Relaxed crystal structures

Gd2AsTe (I41/amd), relaxed in r2SCAN:
{"group": "I4_1/amd", "origin": 2, "cell": {"a": 6.059, "c": 12.138}, "sites": [["Gd", "8e", 0, 0.25, 0.1109], ["As", "4a", 0, 0.75, 0.125], ["Te", "4b", 0, 0.25, 0.375]]}

La2AsTe (I41/amd), relaxed in r2SCAN:
{"group": "I4_1/amd", "origin": 2, "cell": {"a": 6.358, "c": 12.666}, "sites": [["La", "8e", 0, 0.25, 0.113], ["As", "4a", 0, 0.75, 0.125], ["Te", "4b", 0, 0.25, 0.375]]}

La2SbAs (I41/amd), relaxed in r2SCAN:
{"group": "I4_1/amd", "origin": 2, "cell": {"a": 6.401, "c": 12.735}, "sites": [["La", "8e", 0, 0.25, 0.1169], ["As", "4a", 0, 0.75, 0.125], ["Sb", "4b", 0, 0.25, 0.375]]}

In2SbAs (R3m), relaxed in r2SCAN:
{"group": "R3m", "cell": {"a": 4.48, "c": 21.974}, "sites": [["In", "3a", 0, 0, 0], ["In", "3a", 0, 0, 0.5095], ["Sb", "3a", 0, 0, 0.1291], ["As", "3a", 0, 0, 0.6299]]}

La2GeAs (I41/amd), relaxed in r2SCAN:
{"group": "I4_1/amd", "origin": 2, "cell": {"a": 6.212, "c": 12.517}, "sites": [["La", "8e", 0, 0.25, 0.119], ["As", "4a", 0, 0.75, 0.125], ["Ge", "4b", 0, 0.25, 0.375]]}

La2PtAs (I41/amd), relaxed in r2SCAN:
{"group": "I4_1/amd", "origin": 2, "cell": {"a": 6.143, "c": 12.149}, "sites": [["La", "8e", 0, 0.25, 0.1278], ["As", "4a", 0, 0.75, 0.125], ["Pt", "4b", 0, 0.25, 0.375]]}

La2AsTe (P63/mmc), relaxed in r2SCAN:
{"group": "P6_3/mmc", "cell": {"a": 4.415, "c": 15.279}, "sites": [["La", "4f", "1/3", "2/3", 0.109], ["As", "2a", 0, 0, 0], ["Te", "2d", "1/3", "2/3", 0.75]]}

La2AsTe (R-3m), relaxed in r2SCAN:
{"group": "R-3m", "cell": {"a": 4.448, "c": 22.372}, "sites": [["La", "6c", 0, 0, 0.259], ["As", "3a", 0, 0, 0], ["Te", "3b", 0, 0, 0.5]]}
